Relaxed structures: R-3m PtCoO2(0001) on P-1 Mg2V2O7(010)

7 cells of PtCoO2(0001) on 1 of Mg2V2O7(010), with [10-10] along [100]; the film is strained by +4.6% and +0.6% in the plane and −0.8% along its normal. The learned potential PET-MAD placed the film on the substrate, for up to three pairs of terminations. DFT then relaxed up to 6 Å on each side of the interface, with the rest of the substrate held and the rest of the film rigid, and the same atoms of each slab alone.

The interface (14 Co, 16 Mg, 84 O, 14 Pt and 16 V atoms), relaxed in r2SCAN+rVV10:
144
Lattice="4.923 0 0 2.2306 10.274 0 0 0 44.8" pbc="T T F"
O 3.651 6.496 6.596
O 5.75 4.541 6.894
O 2.112 9.638 7.048
O 3.275 1.698 7.299
Mg 2.213 3.339 7.636
V 4.575 5.521 7.59
Mg 3.523 8.284 7.632
V 3.832 0.293 8.032
O 5.244 6.905 8.51
O 3.541 4.525 8.551
O 4.722 9.642 8.581
O 1.529 2.942 9.439
O 2.676 8.094 9.419
O 4.856 0.701 9.492
V 6.225 7.221 9.943
V 0.684 1.934 10.486
Mg 2.929 4.213 10.509
Mg 3.815 9.348 10.515
O 1.729 5.773 10.555
O 5.252 8.04 11.078
O 4.227 2.744 11.203
O 1.766 0.925 11.349
O 4.107 5.251 11.822
O 1.684 3.433 12.04
O 2.953 8.487 12.212
Mg 3.009 1.974 12.721
V 5.175 4.233 12.689
Mg 4.419 7.114 12.728
O 4.213 0.418 12.845
V 2.02 9.242 13.426
O 5.868 5.619 13.575
O 4.388 3.264 13.82
O 5.588 8.324 13.937
O 3.351 6.908 14.489
O 2.32 1.694 14.606
O 3.071 9.613 14.851
V 1.996 5.99 14.999
O 2.495 4.54 15.581
V 1.534 0.725 15.737
Mg 3.7 2.984 15.705
Mg 4.521 8.118 15.698
O 5.986 6.745 16.213
O 5.025 1.525 16.386
O 4.846 9.968 16.594
O 4.878 4.024 16.994
O 2.468 2.193 17.202
O 3.737 7.248 17.375
Mg 3.793 0.734 17.884
V 1.036 2.994 17.851
Mg 5.203 5.875 17.891
O 2.305 9.453 18.007
V 2.804 8.002 18.589
O 1.73 4.379 18.737
O 5.173 2.025 18.982
O 6.372 7.085 19.1
O 4.136 5.668 19.651
O 3.104 0.454 19.768
O 3.855 8.374 20.014
V 2.781 4.751 20.162
O 3.28 3.3 20.744
Mg 4.484 1.745 20.867
Mg 5.305 6.878 20.86
V 4.549 9.759 20.9
O 1.848 5.506 21.376
O 0.876 0.254 21.54
O 5.603 8.716 21.761
O 0.844 2.77 22.288
O 3.238 0.925 22.359
O 4.481 6.028 22.532
Mg 5.866 4.662 22.984
Mg 6.797 9.739 23.031
V 1.857 1.68 23.142
O 2.983 8.142 23.27
V 3.526 6.693 23.792
O 0.96 0.685 24.168
O 2.196 5.663 24.189
O 2.668 2.72 24.29
O 4.787 4.334 24.798
O 6.014 9.591 24.919
O 4.575 7.039 25.184
V 3.611 3.445 25.624
Mg 5.941 5.625 25.852
Mg 0.295 0.336 26.021
V 5.377 8.538 26.046
O 4.404 2.136 26.434
O 2.322 4.229 26.502
O 1.686 7.349 26.576
O 3.84 9.202 26.572
Pt 4.571 5.124 28.35
Pt 6.323 9.799 28.382
Pt 1.894 1.236 28.482
Pt 4.329 2.354 28.457
Pt 2.062 4.087 28.47
Pt 1.673 7.064 28.523
Pt 3.897 8.724 28.512
O 4.288 2.539 30.459
O 1.815 4.038 30.465
O 4.207 5.512 30.517
O 1.698 6.965 30.509
O 4.087 8.463 30.492
O 1.831 1.107 30.553
O 6.548 9.925 30.557
Co 2.624 2.579 31.434
Co 5.05 4.06 31.418
Co 2.563 5.514 31.436
Co 4.962 6.97 31.436
Co 5.106 1.106 31.458
Co 2.458 8.458 31.46
Co 4.903 9.92 31.461
O 3.452 1.127 32.39
O 0.973 2.603 32.374
O 3.408 4.052 32.372
O 5.815 5.519 32.376
O 3.315 6.988 32.381
O 5.73 8.455 32.387
O 3.242 9.925 32.394
Pt 3.457 1.119 34.379
Pt 0.962 2.587 34.379
Pt 3.391 4.054 34.379
Pt 5.819 5.522 34.379
Pt 3.325 6.99 34.379
Pt 5.753 8.457 34.379
Pt 3.259 9.925 34.379
O 3.461 1.117 36.35
O 0.967 2.585 36.35
O 3.395 4.052 36.35
O 5.824 5.52 36.35
O 3.329 6.988 36.35
O 5.758 8.455 36.35
O 3.263 9.923 36.35
Co 1.805 1.125 37.319
Co 4.234 2.592 37.319
Co 1.739 4.06 37.319
Co 4.168 5.528 37.319
Co 1.673 6.995 37.319
Co 4.102 8.463 37.319
Co 6.53 9.931 37.319
O 5.079 1.127 38.163
O 2.585 2.595 38.163
O 5.013 4.063 38.163
O 2.519 5.53 38.163
O 4.947 6.998 38.163
O 2.453 8.466 38.163
O 4.881 9.934 38.163

The strained slab of R-3m PtCoO2(0001) alone (14 Co, 28 O and 14 Pt atoms), relaxed in r2SCAN+rVV10:
56
Lattice="4.923 0 0 2.2306 10.274 0 0 0 23.04" pbc="T T F"
Pt 1.825 1.143 6.708
Pt 4.253 2.611 6.708
Pt 1.759 4.078 6.708
Pt 4.188 5.546 6.708
Pt 1.693 7.014 6.708
Pt 4.122 8.482 6.708
Pt 6.55 9.949 6.708
O 1.845 1.124 8.711
O 4.274 2.591 8.71
O 1.779 4.059 8.71
O 4.207 5.527 8.711
O 1.713 6.995 8.71
O 4.141 8.462 8.711
O 6.57 9.93 8.71
Co 5.114 1.131 9.648
Co 2.62 2.599 9.648
Co 5.048 4.067 9.648
Co 2.554 5.535 9.648
Co 4.983 7.002 9.648
Co 2.488 8.47 9.648
Co 4.917 9.938 9.648
O 3.461 1.139 10.59
O 0.966 2.607 10.59
O 3.395 4.075 10.59
O 5.823 5.543 10.59
O 3.329 7.01 10.59
O 5.757 8.478 10.59
O 3.263 9.946 10.59
Pt 3.465 1.137 12.588
Pt 0.97 2.605 12.588
Pt 3.399 4.073 12.588
Pt 5.827 5.541 12.588
Pt 3.333 7.008 12.588
Pt 5.761 8.476 12.588
Pt 3.267 9.944 12.588
O 3.469 1.135 14.559
O 0.975 2.603 14.559
O 3.403 4.071 14.559
O 5.832 5.538 14.559
O 3.337 7.006 14.559
O 5.766 8.474 14.559
O 3.271 9.942 14.559
Co 1.813 1.143 15.528
Co 4.242 2.611 15.528
Co 1.747 4.078 15.528
Co 4.176 5.546 15.528
Co 1.681 7.014 15.528
Co 4.11 8.482 15.528
Co 6.538 9.949 15.528
O 5.088 1.146 16.371
O 2.593 2.613 16.371
O 5.022 4.081 16.371
O 2.527 5.549 16.371
O 4.956 7.016 16.371
O 2.461 8.484 16.371
O 4.89 9.952 16.371
